Relaxed structures from a DFT study of interstitial H in amorphous In-Ga-Zn oxide (In:Ga:Zn = 2:1:3)

They can include metastable forms and reference structures, such as a clean host or a free molecule. Learned potentials proposed many of the starting structures, and made any amorphous part.

A periodic cell (Ga12HIn24O90Zn36, charge +1), relaxed in r2SCAN:
163
Lattice="12.7144 0 0 0 12.7144 0 0 0 12.7144" pbc="T T T"
O 1.773 3.214 0.126
Zn 10.209 11.015 0.073
O 12.165 11.204 0.331
Zn 7.838 9.181 0.546
O 9.144 0.005 0.591
Zn 12.589 9.241 0.637
O 11.864 1.473 0.658
Zn 5.391 11.144 0.807
O 5.958 0.244 0.938
Zn 9.933 1.842 0.987
Zn 4.773 7.433 1.016
O 1.761 9.201 1.023
In 3.467 4.18 1.112
O 2.281 5.934 1.125
Zn 10.087 7.408 1.133
O 9.702 9.445 1.232
Ga 0.13 12.672 1.245
O 1.944 0.408 1.296
O 6.69 7.766 1.317
Zn 0.222 2.972 1.35
O 11.701 4.523 1.377
In 7.174 5.708 1.406
Ga 0.385 5.936 1.462
O 12.029 7.555 1.555
O 7.059 10.576 1.737
O 5.081 5.544 1.802
H 3.267 11.586 1.938
O 9.056 5.96 2.139
O 3.908 10.895 2.211
In 7.612 12.685 2.158
O 9.741 2.329 2.879
O 4.415 8.077 2.928
In 2.519 9.225 2.911
Zn 2.454 1.454 2.987
O 6.924 1.791 3
O 3.611 3.297 2.994
O 12.23 12.441 2.961
O 0.965 2.732 3.11
In 10.452 4.441 3.082
In 6.349 9.04 3.098
O 0.484 5.63 3.339
In 9.486 10.103 3.354
Zn 10.675 0.762 3.528
Ga 4.845 6.279 3.524
O 9.118 12.158 3.537
Zn 12.091 7.794 3.59
O 8.239 8.503 3.606
Zn 5.151 2.252 3.857
In 2.093 4.5 3.916
O 3.942 0.772 3.966
Ga 8.034 2.648 4.143
O 1.203 8.213 4.067
O 6.508 6.152 4.242
O 10.751 6.377 4.188
O 8.682 4.392 4.414
In 8.619 6.615 4.365
O 11.075 9.313 4.407
O 5.983 10.551 4.42
O 2.159 10.79 4.385
In 4.125 11.547 4.488
O 3.593 5.743 4.683
Zn 0.033 2.508 4.817
In 0.363 11.922 4.784
O 11.274 3.659 4.935
O 1.24 1.083 5.311
O 6.225 3.003 5.339
O 11.2 0.286 5.403
In 12.149 5.587 5.566
O 8.728 1.904 5.69
O 8.709 10.437 5.742
O 1.116 4.239 5.791
Zn 6.354 4.868 5.894
In 9.119 12.505 5.884
In 1.455 8.97 5.978
Ga 6.785 10.686 6.114
Zn 3.856 6.883 6.224
O 8.856 7.411 6.317
O 3.508 8.742 6.347
In 10.171 9.008 6.289
O 0.108 10.593 6.318
In 9.574 3.797 6.388
O 0.139 7.292 6.52
O 4.584 11.258 6.498
O 7.095 12.476 6.455
Zn 6.674 1.642 6.716
Ga 1.872 1.522 6.962
Zn 11.507 1.023 7.146
O 5.507 6.25 7.07
O 7.906 4.894 7.179
O 3.04 2.914 7.291
O 11.014 5.079 7.343
O 6.398 9.28 7.296
Ga 2.038 4.422 7.374
O 2.773 6.072 7.701
In 7.264 7.319 7.706
Ga 4.572 9.539 7.699
O 10.454 2.594 7.932
Ga 4.175 12.367 7.884
O 9.919 12.658 7.915
O 2.392 0.072 7.967
O 0.309 1.815 7.984
Ga 12.583 10.342 8.103
O 5.119 1.188 8.238
O 10.862 9.605 8.172
O 1.203 9.085 8.252
O 7.663 2.084 8.523
In 0.707 6.907 8.492
Zn 11.933 3.614 8.655
Zn 10.016 5.937 8.715
Ga 9.344 1.48 8.844
Zn 7.262 4.049 8.782
O 0.85 4.701 8.796
Zn 3.996 2.629 9.042
O 4.52 10.967 9.005
In 4.437 6.102 9.058
O 8.914 7.53 9.169
O 4.187 8.343 9.167
Zn 1.116 0.64 9.41
O 5.376 4.049 9.36
O 12.429 11.64 9.363
Zn 6.461 0.87 9.559
O 11.588 6.886 9.608
Zn 10.447 11.744 9.56
O 6.295 6.877 9.7
Zn 2.454 9.053 9.753
O 8.751 4.746 9.994
O 2.396 2.341 10.142
In 10.471 8.668 10.068
O 7.387 12.139 10.313
O 1.682 7.34 10.362
O 10.05 0.916 10.489
Zn 7.687 10.387 10.62
O 12.006 3.428 10.714
In 1.402 4.11 10.834
Zn 5.41 8.502 10.809
Zn 4.046 11.473 10.765
O 3.399 5.132 10.858
In 7.994 6.61 10.904
O 9.699 10.515 10.877
O 2.253 10.54 10.983
Zn 0.382 11.067 11.201
O 0.653 0.453 11.281
Zn 11.723 1.589 11.349
O 7.012 1.911 11.345
Zn 5.206 4.362 11.295
Zn 12.664 7.32 11.268
O 4.23 0.545 11.431
O 7.385 8.734 11.421
O 12.102 9.131 11.403
Zn 8.039 3.576 11.466
Zn 8.416 0.461 11.583
Zn 2.559 6.557 11.94
In 10.908 4.781 12.021
O 9.833 6.668 12.039
O 4.918 10.214 11.964
In 2.407 1.326 12.08
O 6.885 5.139 12.134
O 0.212 5.659 12.146
O 4.045 7.765 12.085
Ga 5.548 1.447 12.394
Zn 3.097 9.521 12.454
O 9.519 3.342 12.61
O 4.732 3.057 12.66

A periodic cell (Ga12HIn24O90Zn36, charge +1), relaxed in HSE06:
163
Lattice="12.7144 0 0 0 12.7144 0 0 0 12.7144" pbc="T T T"
O 1.787 3.208 0.115
Zn 10.217 10.998 0.056
O 12.17 11.204 0.329
O 9.15 0.001 0.582
Zn 7.813 9.185 0.551
Zn 12.606 9.235 0.634
O 11.879 1.471 0.657
Zn 5.39 11.172 0.811
O 6.002 0.258 0.912
Zn 9.95 1.835 0.999
Zn 4.76 7.434 1.039
O 1.767 9.201 1.049
In 3.472 4.176 1.111
O 2.28 5.908 1.124
Zn 10.095 7.392 1.121
O 9.687 9.438 1.223
O 1.932 0.418 1.284
Zn 0.237 2.971 1.349
O 6.677 7.776 1.337
Ga 0.126 12.667 1.252
O 11.704 4.519 1.407
In 7.17 5.735 1.402
Ga 0.387 5.938 1.476
O 12.028 7.553 1.563
O 5.09 5.552 1.81
O 7.05 10.581 1.75
H 3.262 11.594 1.931
O 9.04 5.955 2.148
In 7.629 12.685 2.145
O 3.907 10.911 2.193
O 9.759 2.318 2.882
O 4.417 8.091 2.945
In 2.522 9.251 2.926
Zn 2.47 1.466 2.966
O 6.946 1.771 3.005
O 3.622 3.327 2.994
O 12.241 12.441 2.969
O 0.998 2.759 3.103
In 10.444 4.434 3.094
In 6.346 9.056 3.107
O 0.508 5.653 3.348
In 9.479 10.087 3.323
Ga 4.858 6.29 3.526
O 9.112 12.124 3.523
Zn 10.663 0.732 3.55
Zn 12.082 7.796 3.604
O 8.225 8.509 3.623
Zn 5.166 2.257 3.847
In 2.111 4.527 3.914
O 3.95 0.784 3.954
O 1.179 8.28 4.071
Ga 8.038 2.639 4.15
O 6.517 6.152 4.241
O 10.748 6.364 4.204
O 2.182 10.832 4.345
O 8.689 4.383 4.408
In 8.618 6.614 4.358
O 11.022 9.298 4.426
O 5.948 10.54 4.43
In 4.126 11.572 4.487
O 3.598 5.77 4.678
Zn 0.071 2.538 4.799
In 0.38 11.921 4.78
O 11.285 3.659 4.931
O 1.224 1.08 5.315
O 6.242 3.001 5.331
O 11.188 0.235 5.412
In 12.151 5.571 5.568
O 8.756 1.894 5.678
O 1.133 4.236 5.779
O 8.654 10.454 5.767
Zn 6.391 4.876 5.886
In 9.103 12.498 5.892
In 1.459 8.931 6
Ga 6.733 10.713 6.125
Zn 3.871 6.875 6.246
O 8.808 7.41 6.315
In 10.076 9.024 6.274
O 0.184 10.594 6.309
In 9.586 3.786 6.378
O 3.498 8.738 6.378
O 7.083 12.496 6.441
O 0.242 7.211 6.518
O 4.592 11.275 6.493
Zn 6.67 1.651 6.717
Ga 1.862 1.525 6.956
Zn 11.492 1.019 7.131
O 5.534 6.258 7.08
O 7.928 4.858 7.164
O 3.029 2.91 7.288
O 11.01 5.075 7.334
O 6.382 9.305 7.324
Ga 2.042 4.424 7.367
O 2.809 6.045 7.722
In 7.243 7.357 7.722
Ga 4.557 9.534 7.723
O 10.457 2.593 7.926
Ga 4.166 12.369 7.88
O 9.901 12.662 7.913
O 2.39 0.083 7.955
O 0.3 1.808 7.972
O 10.863 9.588 8.113
Ga 12.578 10.331 8.073
O 5.113 1.177 8.256
O 1.174 9.059 8.261
O 7.664 2.083 8.518
In 0.711 6.888 8.506
Zn 11.941 3.607 8.653
Zn 9.996 5.934 8.703
Ga 9.344 1.487 8.833
Zn 7.261 4.053 8.774
O 0.86 4.696 8.794
Zn 3.994 2.633 9.03
O 4.468 10.965 8.999
In 4.456 6.097 9.063
O 8.911 7.55 9.168
O 4.184 8.334 9.185
O 12.42 11.609 9.349
Zn 1.115 0.641 9.393
O 5.373 4.058 9.363
Zn 6.477 0.87 9.555
O 11.578 6.897 9.581
Zn 10.455 11.772 9.56
O 6.302 6.881 9.704
Zn 2.436 9.035 9.756
O 8.729 4.76 9.985
In 10.491 8.685 10.014
O 2.398 2.344 10.145
O 7.363 12.133 10.342
O 1.656 7.327 10.373
O 10.043 0.922 10.477
Zn 7.713 10.378 10.602
O 12.022 3.438 10.717
In 1.415 4.103 10.831
Zn 5.401 8.498 10.835
O 9.709 10.507 10.845
Zn 4.041 11.467 10.775
O 3.4 5.134 10.86
In 8.006 6.616 10.897
O 2.245 10.523 10.991
Zn 0.38 11.063 11.192
O 0.645 0.453 11.255
Zn 11.717 1.6 11.35
O 7.003 1.931 11.34
Zn 5.215 4.369 11.299
Zn 12.627 7.296 11.257
O 7.382 8.732 11.423
O 12.072 9.111 11.413
O 4.206 0.541 11.47
Zn 8.051 3.594 11.482
Zn 8.405 0.477 11.582
Zn 2.561 6.554 11.94
O 4.913 10.22 11.977
In 2.382 1.321 12.07
In 10.928 4.763 12.05
O 6.901 5.158 12.143
O 9.828 6.614 12.05
O 4.034 7.772 12.109
O 0.205 5.651 12.162
Ga 5.542 1.458 12.387
Zn 3.092 9.53 12.468
O 9.555 3.308 12.578
O 4.754 3.076 12.676

A periodic cell (Ga12HIn24O90Zn36, net moment 1 μB), relaxed in r2SCAN:
163
Lattice="12.7144 0 0 0 12.7144 0 0 0 12.7144" pbc="T T T"
O 9.595 3.412 0.083
H 4.042 10.926 0.114
Zn 10.17 11.037 0.133
O 1.797 3.201 0.16
Zn 7.211 9.336 0.271
O 12.16 11.302 0.31
O 9.082 0.005 0.562
O 11.943 1.451 0.69
Zn 12.339 9.317 0.827
Zn 9.962 1.758 0.917
Zn 10.091 7.477 1.009
O 5.667 0.186 1.083
In 3.497 4.154 1.107
O 2.388 6.004 1.108
Zn 4.446 7.384 1.159
Ga 0.256 12.655 1.236
O 2.135 0.353 1.263
O 6.385 7.901 1.278
O 1.545 9.428 1.265
O 10.157 9.455 1.322
Zn 0.257 2.966 1.379
O 11.817 4.554 1.403
In 7.106 5.924 1.453
Ga 0.493 5.961 1.51
O 12.065 7.46 1.577
Zn 4 12.185 1.73
O 7.402 10.52 1.825
O 5.049 5.512 1.852
O 9.029 6.134 2.114
In 7.502 12.618 2.076
O 4.147 10.499 2.682
O 9.877 2.268 2.831
O 6.972 1.755 2.996
O 3.629 3.196 2.98
In 10.475 4.518 3.009
In 6.06 9.287 3.037
O 12.403 12.446 2.981
Zn 2.415 1.44 3.099
O 0.965 2.682 3.15
O 4.309 7.911 3.118
In 2.49 9.215 3.066
In 9.222 10.042 3.171
Zn 10.717 0.589 3.405
O 0.65 5.586 3.381
Zn 11.951 7.929 3.529
O 4.023 0.524 3.628
Ga 4.887 6.195 3.616
O 9.078 12.17 3.56
O 7.904 8.543 3.739
Zn 5.188 2.176 3.812
Ga 8.314 2.562 3.899
In 2.18 4.383 4.005
O 1.049 8.269 4.119
O 6.574 5.996 4.24
O 10.768 6.384 4.156
O 8.721 4.351 4.284
In 8.621 6.705 4.342
O 10.835 9.325 4.306
O 6.084 10.714 4.584
O 2.093 10.769 4.669
In 4.107 11.446 4.705
Zn 12.688 2.436 4.819
O 3.701 5.562 4.815
O 11.294 3.685 4.871
In 0.32 11.91 4.904
O 1.304 1.074 5.331
O 11.236 0.395 5.37
O 5.905 2.967 5.426
In 12.272 5.611 5.449
O 8.672 1.913 5.607
O 1.137 4.174 5.838
Zn 6.317 4.796 5.887
O 8.714 10.515 5.92
In 9.134 12.547 5.858
In 1.408 8.998 6.03
In 9.592 3.865 6.303
Zn 3.853 6.849 6.253
O 3.501 8.707 6.321
In 10.24 9.156 6.289
O 12.48 10.472 6.332
Ga 6.858 10.685 6.253
O 9.005 7.414 6.363
Zn 6.784 1.744 6.553
O 0.199 7.265 6.561
O 4.517 11.216 6.722
O 7.113 12.494 6.765
Ga 1.847 1.527 7.025
Zn 11.482 1.125 7.143
O 7.887 4.83 7.128
O 5.556 6.27 7.102
O 11.091 5.121 7.217
O 3.047 2.87 7.359
Ga 2.037 4.377 7.432
O 6.403 9.279 7.407
O 2.81 6.014 7.731
In 7.302 7.306 7.7
Ga 4.545 9.478 7.724
O 9.951 0.052 7.88
O 10.427 2.702 7.9
O 0.282 1.85 8.021
O 2.196 12.689 7.965
Ga 3.947 12.246 8.145
Zn 10.262 6.46 8.19
O 1.224 9.179 8.24
Ga 12.457 10.269 8.177
O 10.728 9.587 8.316
O 4.984 0.999 8.371
O 7.635 2.026 8.447
In 0.8 6.942 8.525
Zn 11.887 3.72 8.681
Zn 6.681 0.26 8.769
Zn 7.296 3.968 8.791
O 0.848 4.736 8.838
Ga 9.351 1.585 8.862
Zn 4.101 2.565 9.084
In 4.496 6.029 9.058
O 8.902 7.409 9.114
O 4.112 8.227 9.109
O 4.269 10.803 9.221
Zn 0.945 0.512 9.392
O 5.397 4.043 9.388
O 12.364 11.61 9.405
O 11.63 7.058 9.531
Zn 10.338 11.746 9.487
Zn 2.496 9.18 9.759
O 6.274 6.923 9.857
O 7.689 12.056 10
O 8.597 4.51 10.134
O 2.475 2.447 10.162
In 10.284 8.63 10.341
O 1.685 7.458 10.379
O 10.08 1.019 10.478
Zn 7.76 10.303 10.637
O 12.043 3.428 10.722
Zn 5.287 8.391 10.737
In 1.449 4.158 10.872
O 3.482 5.235 10.942
In 8.082 6.436 10.879
O 9.765 10.661 10.945
O 2.178 10.554 11.055
Zn 4.439 11.24 11.118
Zn 0.284 11.008 11.24
O 0.696 0.484 11.283
Zn 5.263 4.348 11.341
Zn 12.649 7.341 11.271
O 4.27 0.425 11.402
Zn 11.77 1.588 11.361
Zn 8.428 0.399 11.452
O 8.222 8.573 11.481
O 12.025 9.105 11.54
O 5.983 10.05 11.476
O 7.143 1.823 11.684
Zn 8.039 3.512 11.703
Zn 2.604 6.691 11.905
In 2.489 1.357 11.98
O 10.003 6.589 11.964
In 11.006 4.744 12.05
O 0.323 5.667 12.118
O 6.875 5.152 12.25
O 3.906 8.132 12.228
Ga 5.554 1.348 12.393
O 4.651 2.958 12.587
Zn 2.82 9.747 12.66

A periodic cell (Ga12HIn24O90Zn36, net moment 1 μB), relaxed in HSE06:
163
Lattice="12.7144 0 0 0 12.7144 0 0 0 12.7144" pbc="T T T"
O 9.607 3.368 0.025
Zn 10.161 11.006 0.129
O 1.755 3.233 0.159
O 12.132 11.241 0.356
Zn 7.837 9.076 0.6
O 9.066 12.699 0.567
O 11.932 1.431 0.688
Zn 12.481 9.275 0.727
Zn 9.951 1.75 0.942
O 5.673 0.162 1.08
In 3.461 4.167 1.133
O 2.337 5.991 1.079
Zn 10.136 7.365 1.065
Zn 4.612 7.391 1.172
O 9.746 9.353 1.234
O 2.075 0.367 1.303
O 1.619 9.394 1.253
Ga 0.214 12.634 1.267
Zn 0.198 2.988 1.369
O 11.766 4.592 1.404
O 6.536 7.836 1.393
In 7.118 5.814 1.494
Ga 0.458 5.975 1.495
O 12.054 7.529 1.578
Zn 3.97 12.309 1.778
O 5.034 5.513 1.86
O 7.355 10.542 1.863
O 9.039 6.063 2.148
In 7.49 12.623 2.094
O 4.155 10.536 2.564
O 9.89 2.275 2.844
O 6.975 1.774 2.996
O 3.588 3.241 3.01
In 6.066 9.3 3.035
O 12.375 12.434 3.002
O 0.928 2.754 3.132
In 10.481 4.537 3.056
O 4.343 7.948 3.11
In 2.533 9.253 3.059
Zn 2.373 1.497 3.152
In 9.165 10.069 3.26
O 0.598 5.645 3.374
Zn 10.698 0.584 3.455
O 4.013 0.586 3.632
Ga 4.892 6.216 3.615
Zn 11.972 7.934 3.575
O 9.059 12.179 3.58
Zn 5.185 2.231 3.823
O 7.894 8.548 3.808
Ga 8.326 2.561 3.899
In 2.136 4.459 3.989
O 1.066 8.346 4.105
O 6.577 5.958 4.215
O 10.751 6.413 4.203
O 8.724 4.341 4.318
O 10.809 9.343 4.316
In 8.597 6.696 4.364
O 6.097 10.748 4.535
O 2.153 10.808 4.622
In 4.139 11.482 4.624
Zn 12.678 2.474 4.798
O 3.656 5.63 4.777
O 11.282 3.712 4.901
In 0.37 11.938 4.889
O 1.317 1.119 5.269
O 11.243 0.378 5.396
O 5.894 2.969 5.457
In 12.245 5.618 5.493
O 8.689 1.899 5.601
O 1.14 4.198 5.835
Zn 6.333 4.799 5.898
O 8.663 10.53 5.91
In 9.134 12.54 5.892
In 1.423 9.003 6.025
Ga 6.783 10.737 6.247
In 9.58 3.852 6.325
Zn 3.852 6.845 6.258
In 10.144 9.142 6.271
O 12.602 10.52 6.308
O 8.964 7.397 6.409
O 3.489 8.708 6.367
Zn 6.842 1.775 6.551
O 0.285 7.235 6.552
O 4.614 11.252 6.618
O 7.116 12.521 6.786
Ga 1.822 1.576 6.97
O 5.559 6.28 7.071
Zn 11.459 1.107 7.168
O 7.89 4.798 7.15
O 11.066 5.115 7.241
O 3.036 2.881 7.369
Ga 2.038 4.396 7.432
O 6.399 9.31 7.416
In 7.274 7.331 7.743
Ga 4.551 9.432 7.735
O 2.828 6.019 7.753
O 2.15 0.007 7.874
O 9.935 0.027 7.906
O 10.406 2.685 7.915
O 0.271 1.889 7.979
Ga 3.892 12.241 7.971
Ga 12.497 10.329 8.132
Zn 10.216 6.442 8.211
O 10.783 9.597 8.221
O 1.213 9.174 8.255
O 7.622 2.016 8.469
In 0.853 6.958 8.525
O 4.909 0.891 8.555
Zn 11.878 3.728 8.673
Zn 6.679 0.252 8.782
Zn 7.286 3.973 8.823
O 0.853 4.75 8.836
Ga 9.336 1.563 8.87
O 4.006 10.752 9.032
Zn 4.057 2.541 9.106
In 4.519 6.019 9.051
O 8.942 7.497 9.178
O 4.239 8.219 9.198
Zn 0.975 0.619 9.379
O 5.372 4.009 9.394
O 12.348 11.621 9.399
O 11.677 7.042 9.493
Zn 10.302 11.74 9.56
O 6.359 6.807 9.726
Zn 2.545 9.188 9.714
O 7.692 12.028 10.027
O 8.616 4.526 10.146
O 2.386 2.395 10.163
In 10.447 8.664 10.176
O 1.737 7.48 10.407
O 10.05 0.966 10.487
O 12.02 3.425 10.713
Zn 7.658 10.303 10.696
Zn 5.509 8.354 10.828
Zn 4.059 11.448 10.84
In 1.417 4.153 10.858
O 3.459 5.187 10.899
In 8.088 6.445 10.88
O 9.711 10.491 10.953
O 2.267 10.564 11.139
Zn 12.684 7.321 11.239
Zn 0.328 11.06 11.226
O 0.654 0.455 11.271
Zn 5.251 4.33 11.344
Zn 11.725 1.593 11.365
Zn 8.367 0.419 11.48
O 7.536 8.561 11.47
O 12.112 9.122 11.48
O 5.568 10.377 11.477
O 4.133 0.456 11.586
O 7.076 1.835 11.675
Zn 8.018 3.513 11.704
Zn 2.675 6.639 11.896
In 2.373 1.392 12.042
In 10.961 4.753 12.024
O 9.959 6.636 11.958
O 0.258 5.655 12.105
O 4.056 8.042 12.226
O 6.873 5.157 12.254
Ga 5.508 1.372 12.44
H 5.7 10.494 12.423
O 4.649 2.997 12.645
Zn 2.785 9.441 12.551

A periodic cell (Ga12HIn24O90Zn36, charge -1), relaxed in r2SCAN:
163
Lattice="12.7144 0 0 0 12.7144 0 0 0 12.7144" pbc="T T T"
O 9.588 3.413 0.099
Zn 10.178 11.028 0.138
O 1.81 3.193 0.16
Zn 7.197 9.347 0.244
H 3.96 11.029 0.19
O 12.167 11.295 0.308
O 9.087 0.003 0.568
O 11.94 1.454 0.687
Zn 12.351 9.302 0.83
Zn 9.961 1.754 0.919
Zn 10.09 7.477 0.999
O 5.679 0.213 1.091
In 3.506 4.167 1.094
O 2.383 6 1.118
Zn 4.449 7.418 1.154
Ga 0.251 12.654 1.228
O 2.117 0.365 1.251
O 6.389 7.915 1.279
O 1.55 9.377 1.254
O 10.168 9.45 1.335
Zn 0.273 2.954 1.381
O 11.827 4.536 1.416
In 7.106 5.938 1.444
Ga 0.493 5.955 1.52
O 12.054 7.441 1.589
Zn 4.013 12.087 1.625
O 5.053 5.527 1.842
O 7.405 10.52 1.822
O 9.026 6.135 2.119
In 7.499 12.618 2.079
O 4.153 10.485 2.74
O 9.879 2.267 2.836
Zn 2.448 1.435 3.025
O 6.979 1.761 3
O 3.641 3.205 2.965
In 10.475 4.515 3.011
In 6.056 9.297 3.043
O 12.399 12.445 2.978
O 4.308 7.905 3.119
In 2.484 9.214 3.063
O 0.984 2.666 3.153
In 9.213 10.04 3.168
Zn 10.715 0.586 3.407
O 0.656 5.576 3.391
Zn 11.943 7.93 3.53
O 4.03 0.533 3.619
Ga 4.886 6.192 3.61
O 9.076 12.169 3.563
O 7.897 8.541 3.743
Zn 5.191 2.163 3.809
Ga 8.316 2.562 3.906
In 2.19 4.369 4.005
O 1.04 8.273 4.122
O 6.57 5.991 4.245
O 10.766 6.378 4.159
O 8.725 4.351 4.288
In 8.616 6.701 4.342
O 10.822 9.321 4.31
O 6.108 10.744 4.574
O 2.083 10.772 4.677
In 4.107 11.464 4.688
Zn 12.701 2.433 4.82
O 3.703 5.561 4.816
O 11.299 3.676 4.87
In 0.315 11.908 4.905
O 11.225 0.386 5.369
O 1.28 1.066 5.366
O 5.9 2.967 5.425
In 12.275 5.603 5.444
O 8.669 1.917 5.613
O 1.141 4.166 5.839
Zn 6.31 4.795 5.89
O 8.707 10.517 5.933
In 9.126 12.547 5.861
In 1.404 9.002 6.032
In 9.592 3.863 6.308
Zn 3.851 6.851 6.254
O 3.495 8.708 6.332
In 10.224 9.153 6.292
O 12.469 10.469 6.337
Ga 6.845 10.695 6.255
O 8.992 7.413 6.356
Zn 6.765 1.744 6.564
O 0.204 7.254 6.551
O 4.519 11.222 6.698
O 7.112 12.501 6.767
Ga 1.842 1.52 7.048
Zn 11.485 1.119 7.14
O 7.886 4.832 7.124
O 5.55 6.268 7.105
O 11.09 5.119 7.214
O 3.045 2.865 7.363
Ga 2.04 4.373 7.434
O 6.393 9.276 7.395
O 2.81 6.01 7.732
In 7.293 7.309 7.703
Ga 4.538 9.488 7.737
O 9.955 0.054 7.876
O 10.43 2.699 7.9
O 0.277 1.828 8.048
O 2.216 12.685 7.98
Ga 3.974 12.253 8.131
Zn 10.257 6.45 8.198
O 1.203 9.161 8.241
Ga 12.437 10.251 8.182
O 5.002 1.022 8.333
O 10.708 9.574 8.318
O 7.638 2.041 8.442
In 0.783 6.931 8.519
Zn 11.891 3.702 8.691
Zn 6.679 0.272 8.787
Zn 7.296 3.978 8.792
O 0.846 4.727 8.835
Ga 9.348 1.581 8.862
Zn 4.11 2.567 9.09
In 4.488 6.045 9.069
O 8.895 7.403 9.105
O 4.096 8.235 9.115
O 4.343 10.824 9.198
Zn 0.932 0.447 9.39
O 5.397 4.054 9.386
O 12.34 11.592 9.407
O 11.618 7.055 9.531
Zn 10.305 11.745 9.49
Zn 2.462 9.149 9.787
O 6.271 6.934 9.856
O 7.767 12.077 9.948
O 8.597 4.519 10.132
O 2.494 2.475 10.171
O 1.67 7.414 10.372
In 10.265 8.632 10.362
O 10.088 1.036 10.478
Zn 7.745 10.313 10.613
O 12.05 3.429 10.727
Zn 5.283 8.419 10.733
In 1.46 4.17 10.879
In 8.085 6.448 10.885
O 3.49 5.249 10.96
O 2.173 10.566 11.016
O 9.774 10.666 10.964
Zn 4.442 11.257 11.119
Zn 0.288 10.968 11.236
O 0.7 0.488 11.278
Zn 5.273 4.362 11.338
Zn 12.635 7.319 11.272
O 4.297 0.465 11.367
Zn 11.78 1.584 11.353
Zn 8.441 0.388 11.454
O 8.263 8.551 11.494
O 5.997 10.055 11.473
O 12.015 9.082 11.551
O 7.159 1.821 11.672
Zn 8.046 3.514 11.698
Zn 2.606 6.714 11.922
In 2.498 1.347 11.963
O 10.017 6.56 11.975
In 11.013 4.728 12.065
O 0.325 5.654 12.131
O 6.885 5.158 12.247
O 3.898 8.153 12.225
Ga 5.567 1.361 12.392
O 4.686 2.982 12.597
Zn 2.838 9.822 12.673

A periodic cell (Ga12HIn24O90Zn36, charge -1), relaxed in HSE06:
163
Lattice="12.7144 0 0 0 12.7144 0 0 0 12.7144" pbc="T T T"
O 9.621 3.386 0.068
Zn 10.182 11.018 0.122
O 1.824 3.188 0.161
Zn 7.179 9.348 0.233
H 3.971 11.006 0.174
O 12.169 11.297 0.305
O 9.087 0.003 0.558
O 11.962 1.449 0.682
Zn 12.354 9.299 0.837
Zn 9.985 1.746 0.929
Zn 10.098 7.47 0.992
O 5.693 0.234 1.098
In 3.507 4.173 1.097
O 2.373 5.985 1.125
O 2.116 0.368 1.237
Zn 4.448 7.428 1.164
Ga 0.256 12.646 1.233
O 6.384 7.926 1.282
O 1.549 9.394 1.274
O 10.166 9.452 1.339
Zn 0.284 2.954 1.382
O 11.826 4.537 1.439
In 7.099 5.962 1.442
Ga 0.492 5.958 1.54
O 12.054 7.44 1.608
Zn 4.032 12.079 1.593
O 5.055 5.547 1.843
O 7.397 10.526 1.815
O 9.01 6.138 2.122
In 7.511 12.615 2.067
O 4.157 10.498 2.732
O 9.912 2.247 2.838
Zn 2.48 1.456 2.983
O 7.007 1.744 3.005
O 3.649 3.237 2.965
In 10.486 4.526 3.03
In 6.057 9.314 3.039
O 12.415 12.437 2.983
O 1.017 2.684 3.147
O 4.313 7.928 3.124
In 2.485 9.246 3.071
In 9.208 10.03 3.149
Zn 10.715 0.548 3.428
O 0.663 5.584 3.407
O 4.037 0.557 3.638
Ga 4.891 6.215 3.606
Zn 11.935 7.935 3.556
O 9.07 12.14 3.557
O 7.893 8.546 3.723
Zn 5.21 2.17 3.811
Ga 8.352 2.544 3.89
In 2.205 4.393 4.005
O 1.031 8.323 4.12
O 6.574 5.994 4.234
O 10.757 6.372 4.18
O 8.739 4.333 4.269
In 8.603 6.706 4.323
O 10.771 9.299 4.342
O 6.088 10.734 4.577
O 2.112 10.791 4.663
In 4.114 11.486 4.674
Zn 0.028 2.468 4.807
O 3.701 5.595 4.804
O 11.31 3.679 4.871
In 0.343 11.915 4.904
O 11.211 0.334 5.375
O 1.253 1.069 5.391
O 5.895 2.975 5.429
In 12.278 5.595 5.451
O 8.695 1.902 5.597
O 1.157 4.164 5.832
Zn 6.334 4.803 5.879
In 9.117 12.533 5.866
In 1.411 8.993 6.037
O 8.653 10.531 5.968
In 9.604 3.858 6.294
Zn 3.854 6.845 6.28
O 8.906 7.405 6.337
In 10.11 9.128 6.286
O 12.545 10.485 6.325
Ga 6.79 10.725 6.268
O 3.482 8.706 6.361
Zn 6.809 1.776 6.548
O 0.297 7.195 6.54
O 4.542 11.231 6.686
O 7.101 12.526 6.758
Zn 11.475 1.107 7.12
Ga 1.83 1.517 7.063
O 7.898 4.776 7.104
O 5.57 6.276 7.117
O 11.077 5.127 7.201
O 3.027 2.855 7.376
Ga 2.043 4.373 7.434
O 6.375 9.3 7.421
In 7.265 7.35 7.72
O 2.837 5.983 7.754
Ga 4.522 9.486 7.752
O 9.943 0.056 7.873
O 10.441 2.699 7.884
O 2.221 12.677 7.966
O 0.263 1.796 8.057
Ga 12.412 10.221 8.145
Ga 3.975 12.25 8.119
Zn 10.235 6.407 8.236
O 1.171 9.128 8.243
O 10.699 9.528 8.258
O 4.989 1.003 8.39
O 7.651 2.046 8.44
In 0.774 6.918 8.524
Zn 11.912 3.669 8.697
Zn 6.699 0.287 8.771
Ga 9.358 1.588 8.846
Zn 7.299 3.985 8.79
O 0.847 4.722 8.831
Zn 4.114 2.575 9.092
In 4.5 6.043 9.077
O 8.882 7.412 9.095
O 4.087 8.226 9.126
O 4.302 10.816 9.188
Zn 0.909 0.37 9.36
O 5.4 4.067 9.394
O 12.318 11.539 9.395
O 11.605 7.059 9.523
Zn 10.302 11.78 9.509
Zn 2.435 9.13 9.78
O 6.271 6.942 9.862
O 7.764 12.089 9.961
O 8.585 4.543 10.131
O 2.513 2.509 10.195
In 10.261 8.635 10.341
O 1.642 7.395 10.376
O 10.094 1.04 10.462
Zn 7.745 10.315 10.599
O 12.062 3.441 10.736
Zn 5.263 8.416 10.742
In 1.467 4.178 10.885
In 8.088 6.46 10.885
O 9.774 10.65 10.941
O 3.494 5.262 10.963
O 2.151 10.54 11.016
Zn 4.45 11.276 11.103
O 0.698 0.486 11.243
Zn 0.27 10.934 11.232
Zn 11.791 1.594 11.348
Zn 5.282 4.382 11.345
Zn 12.606 7.298 11.265
O 4.282 0.476 11.419
Zn 8.431 0.425 11.45
O 8.275 8.546 11.493
O 6.001 10.055 11.452
O 11.984 9.06 11.564
O 7.148 1.848 11.678
Zn 8.059 3.536 11.709
In 2.47 1.346 11.946
Zn 2.6 6.711 11.922
O 10.024 6.536 11.977
In 11.027 4.721 12.085
O 0.325 5.643 12.143
O 3.886 8.148 12.235
O 6.905 5.184 12.256
Ga 5.562 1.39 12.41
O 4.721 3.023 12.626
Zn 2.819 9.811 12.668
